Relaxed structures: I4/mcm Zr2Ni(101) on I4/mmm MoSi2(101)

2 cells of Zr2Ni(101) on 4 of MoSi2(101), with [010] along [010]; the film is strained by +1.7% and −0.9% in the plane and −0.3% along its normal. The learned potential PET-MAD placed the film on the substrate, for up to three pairs of terminations. DFT then relaxed up to 6 Å on each side of the interface, with the rest of the substrate held and the rest of the film rigid, and the same atoms of each slab alone.

The interface (16 Mo, 12 Ni, 32 Si and 24 Zr atoms), relaxed in r2SCAN+rVV10:
84
Lattice="-6.3958 0 0 0 -8.4462 0 0 0 35.84" pbc="T T F"
Si -4.796 -5.37 6.569
Si -1.599 -5.37 6.569
Si -3.197 -1.147 6.569
Si 0 -1.147 6.569
Mo -4.795 -7.804 7.466
Mo -1.597 -7.804 7.466
Mo -6.394 -3.581 7.466
Mo -3.196 -3.581 7.466
Si -6.394 -6.036 8.372
Si -3.196 -6.036 8.372
Si -4.795 -1.813 8.372
Si -1.597 -1.813 8.372
Si -3.198 -8.442 9.345
Si 0 -8.442 9.345
Si -4.796 -4.218 9.345
Si -1.599 -4.218 9.345
Mo -4.797 -6.651 10.367
Mo -1.599 -6.651 10.367
Mo -3.198 -2.428 10.367
Mo 0 -2.428 10.367
Si -3.198 -4.848 11.337
Si 0 -4.848 11.337
Si -4.797 -0.625 11.337
Si -1.599 -0.625 11.337
Si -3.194 -7.244 12.318
Si -0.003 -7.246 12.319
Si -4.793 -3.027 12.331
Si -1.601 -3.031 12.32
Mo -4.798 -5.452 13.286
Mo -1.593 -5.448 13.289
Mo -3.191 -1.229 13.278
Mo -0.005 -1.231 13.302
Si -4.821 -7.86 14.261
Si -1.595 -7.872 14.288
Si -3.174 -3.659 14.347
Si -0.018 -3.65 14.303
Si -3.128 -6.042 15.269
Si -0.046 -6.046 15.336
Si -1.684 -1.852 15.314
Si -4.742 -1.835 15.288
Mo -4.794 -4.308 16.166
Mo -3.226 -0.01 16.155
Mo -0.017 -0.034 16.208
Mo -1.551 -4.247 16.297
Si -6.389 -2.461 17.024
Si -4.606 -6.743 17.07
Si -1.597 -7.002 17.593
Si -4.421 -2.956 18.22
Zr -2.239 -1.364 18.283
Zr -6.057 -5.271 18.629
Ni -3.454 -7.408 18.931
Zr -5.542 -0.381 18.944
Zr -2.742 -4.807 19.04
Ni -0.416 -3.003 19.195
Zr -1.435 -7.29 20.61
Zr -4.651 -3 20.836
Ni -3.579 -0.515 20.938
Ni -0.537 -4.728 21.05
Zr -4.691 -6.353 21.25
Zr -1.491 -2.119 21.342
Zr -2.601 -4.751 22.658
Zr -5.728 -0.419 22.653
Ni -0.436 -6.389 22.997
Ni -3.619 -2.13 23.045
Zr -2.581 -8.021 23.371
Zr -5.814 -3.842 23.417
Zr -4.682 -6.332 24.691
Zr -1.484 -2.109 24.691
Ni -0.433 -8 25.037
Ni -3.631 -3.777 25.037
Zr -1.479 -5.453 25.414
Zr -4.677 -1.23 25.414
Zr -2.591 -7.976 26.75
Zr -5.789 -3.753 26.75
Ni -3.636 -5.372 27.098
Ni -0.438 -1.149 27.098
Zr -5.787 -7.09 27.435
Zr -2.589 -2.867 27.435
Zr -1.486 -5.474 28.704
Zr -4.684 -1.251 28.704
Ni -3.551 -7.165 29.003
Ni -0.353 -2.942 29.003
Zr -4.604 -4.68 29.315
Zr -1.406 -0.457 29.315

The strained slab of I4/mcm Zr2Ni(101) alone (12 Ni and 24 Zr atoms), relaxed in r2SCAN+rVV10:
36
Lattice="-6.3958 0 0 0 -8.4462 0 0 0 24" pbc="T T F"
Zr -5.852 -5.334 6.665
Zr -2.653 -1.111 6.664
Ni -3.713 -7.171 7.019
Ni -0.515 -2.948 7.019
Zr -2.58 -4.625 7.315
Zr -5.777 -0.402 7.315
Zr -1.472 -7.225 8.609
Zr -4.67 -3.002 8.609
Ni -0.428 -4.727 8.922
Ni -3.626 -0.504 8.922
Zr -4.683 -6.367 9.264
Zr -1.485 -2.144 9.264
Zr -2.564 -4.691 10.624
Zr -5.761 -0.468 10.624
Ni -0.421 -6.342 10.99
Ni -3.619 -2.119 10.99
Zr -2.567 -8.014 11.347
Zr -5.764 -3.791 11.347
Zr -4.657 -6.302 12.652
Zr -1.459 -2.079 12.652
Ni -0.407 -7.97 12.998
Ni -3.605 -3.746 12.998
Zr -1.453 -5.423 13.375
Zr -4.651 -1.199 13.375
Zr -2.565 -7.945 14.711
Zr -5.763 -3.722 14.711
Ni -3.61 -5.341 15.059
Ni -0.412 -1.118 15.059
Zr -5.761 -7.06 15.396
Zr -2.563 -2.837 15.396
Zr -1.461 -5.443 16.666
Zr -4.659 -1.22 16.666
Ni -3.525 -7.134 16.964
Ni -0.328 -2.911 16.964
Zr -4.578 -4.65 17.276
Zr -1.38 -0.427 17.276
